Relaxed structures: C2/m Al2O3(100) on I-42d MgGeP2(001)

2 cells of Al2O3(100) on 1 of MgGeP2(001), with [010] along [100]; the film is strained by +2.4% and −1.0% in the plane and −0.8% along its normal. The learned potential PET-MAD placed the film on the substrate, for up to three pairs of terminations. DFT then relaxed up to 6 Å on each side of the interface, with the rest of the substrate held and the rest of the film rigid, and the same atoms of each slab alone.

The interface (32 Al, 7 Ge, 7 Mg, 48 O and 14 P atoms), relaxed in r2SCAN+rVV10:
108
Lattice="5.7457 0 0 0 5.7457 0 0 0 56" pbc="T T F"
P 1.785 5.027 7.57
Mg 2.581 3.058 8.86
Ge 0.434 5.415 9.213
P 4.481 4.212 10.248
P 1.267 1.479 10.352
Mg 2.942 0.008 11.597
Ge 5.731 2.866 11.711
P 4.308 1.596 13.01
P 1.465 4.161 12.961
Mg 0 0 14.311
Ge 2.873 2.873 14.311
P 1.61 1.436 15.634
P 4.136 4.309 15.634
Ge 2.873 0 16.958
Mg 0 2.873 16.958
P 4.309 1.263 18.281
P 1.436 4.483 18.281
Ge 0 0 19.605
Mg 2.873 2.873 19.605
P 1.317 1.401 20.933
P 4.451 4.322 20.934
Ge 0.004 2.843 22.186
Mg 2.936 0.057 22.384
P 4.307 1.755 23.648
P 1.213 4.285 23.642
Ge 3.485 3.676 24.678
Mg 5.465 5.743 25.277
P 1.408 3.017 25.406
O 5.419 5.426 27.37
O 2.59 5.271 27.618
O 5.378 2.826 27.724
Al 1.166 3.983 27.703
O 2.612 2.73 27.801
Al 3.965 4.014 27.867
Al 5.426 1.19 28.433
Al 2.571 1.096 28.477
O 1.105 1.098 29.44
O 4.02 1.078 29.466
O 1.108 4.1 29.597
O 4.014 4.117 29.668
Al 2.544 4.034 30.602
Al 5.452 4.036 30.636
Al 1.122 1.23 31.31
Al 4.002 1.233 31.315
O 2.557 2.436 31.355
O 5.439 2.438 31.381
O 2.554 5.611 31.493
O 5.443 5.614 31.509
O 1.126 1.076 33.244
O 3.998 1.076 33.244
O 1.126 4.235 33.365
O 3.999 4.235 33.365
Al 2.563 5.443 33.418
Al 5.436 5.443 33.418
Al 1.125 2.644 34.138
Al 3.998 2.644 34.138
O 2.562 2.585 35.132
O 5.435 2.585 35.132
O 2.562 5.565 35.269
O 5.435 5.565 35.269
Al 1.125 5.507 36.263
Al 3.998 5.507 36.263
Al 2.561 2.707 36.983
Al 5.434 2.707 36.983
O 1.125 3.914 37.034
O 3.998 3.914 37.034
O 1.125 1.33 37.157
O 3.998 1.33 37.157
O 2.562 2.536 38.902
O 5.435 2.536 38.902
O 2.563 5.695 39.023
O 5.436 5.695 39.023
Al 1.126 1.157 39.076
Al 3.999 1.157 39.076
Al 2.562 4.104 39.797
Al 5.435 4.104 39.797
O 1.125 4.044 40.79
O 3.998 4.044 40.79
O 1.125 1.279 40.927
O 3.998 1.279 40.927
Al 2.562 1.221 41.921
Al 5.435 1.221 41.921
Al 1.125 4.167 42.641
Al 3.998 4.167 42.641
O 2.561 5.374 42.693
O 5.434 5.374 42.693
O 2.562 2.789 42.815
O 5.435 2.789 42.815
O 1.125 3.997 44.556
O 3.998 3.997 44.556
O 1.126 1.438 44.652
O 3.998 1.438 44.652
Al 2.562 2.634 44.756
Al 5.435 2.634 44.756
Al 1.125 5.588 45.393
Al 3.998 5.588 45.393
O 2.561 5.549 46.373
O 5.434 5.549 46.373
O 2.563 2.728 46.631
O 5.435 2.728 46.631
Al 1.126 2.711 47.655
Al 3.999 2.711 47.655
Al 2.563 5.575 48.187
Al 5.436 5.575 48.187
O 1.127 1.074 48.427
O 4 1.074 48.427
O 1.125 4.338 48.452
O 3.998 4.338 48.452

The strained slab of C2/m Al2O3(100) alone (32 Al and 48 O atoms), relaxed in r2SCAN+rVV10:
80
Lattice="5.7457 0 0 0 5.7457 0 0 0 34.56" pbc="T T F"
O 2.564 2.769 6.884
O 5.437 2.769 6.884
O 2.564 5.256 6.862
O 5.437 5.256 6.862
Al 1.128 4.017 7.121
Al 4.001 4.017 7.121
Al 2.565 1.135 7.654
Al 5.437 1.135 7.654
O 1.128 1.119 8.677
O 4.001 1.119 8.677
O 1.128 4.042 8.935
O 4.001 4.042 8.935
Al 2.565 4.003 9.916
Al 5.437 4.003 9.916
Al 1.128 1.212 10.553
Al 4.001 1.212 10.553
O 2.565 2.407 10.648
O 5.438 2.407 10.648
O 2.565 5.596 10.748
O 5.438 5.596 10.748
O 1.128 1.058 12.494
O 4.001 1.058 12.494
O 1.129 4.217 12.615
O 4.002 4.217 12.615
Al 2.566 5.425 12.668
Al 5.438 5.425 12.668
Al 1.128 2.626 13.388
Al 4.001 2.626 13.388
O 2.564 2.566 14.382
O 5.437 2.566 14.382
O 2.564 5.547 14.519
O 5.437 5.547 14.519
Al 1.128 5.488 15.513
Al 4.001 5.488 15.513
Al 2.564 2.689 16.233
Al 5.437 2.689 16.233
O 1.128 3.896 16.285
O 4 3.896 16.285
O 1.128 1.311 16.407
O 4.001 1.311 16.407
O 2.565 2.517 18.153
O 5.438 2.517 18.153
Al 1.129 1.139 18.326
Al 4.002 1.139 18.326
O 2.565 5.677 18.274
O 5.438 5.677 18.274
Al 2.565 4.085 19.047
Al 5.437 4.085 19.047
O 1.128 4.026 20.04
O 4.001 4.026 20.04
O 1.128 1.261 20.177
O 4.001 1.261 20.177
Al 2.564 1.202 21.171
Al 5.437 1.202 21.171
Al 1.127 4.148 21.892
Al 4 4.148 21.892
O 2.564 5.355 21.943
O 5.437 5.355 21.943
O 2.564 2.771 22.066
O 5.437 2.771 22.066
O 1.128 3.979 23.806
O 4 3.979 23.806
O 1.128 1.419 23.902
O 4.001 1.419 23.902
Al 2.565 2.615 24.007
Al 5.438 2.615 24.007
Al 1.128 5.57 24.643
Al 4.001 5.57 24.643
O 2.564 5.53 25.623
O 5.437 5.53 25.623
O 2.565 2.71 25.882
O 5.438 2.71 25.882
Al 1.129 2.693 26.905
Al 4.002 2.693 26.905
Al 2.566 5.556 27.438
Al 5.438 5.556 27.438
O 1.129 1.056 27.678
O 4.002 1.056 27.678
O 1.128 4.319 27.702
O 4.001 4.319 27.702
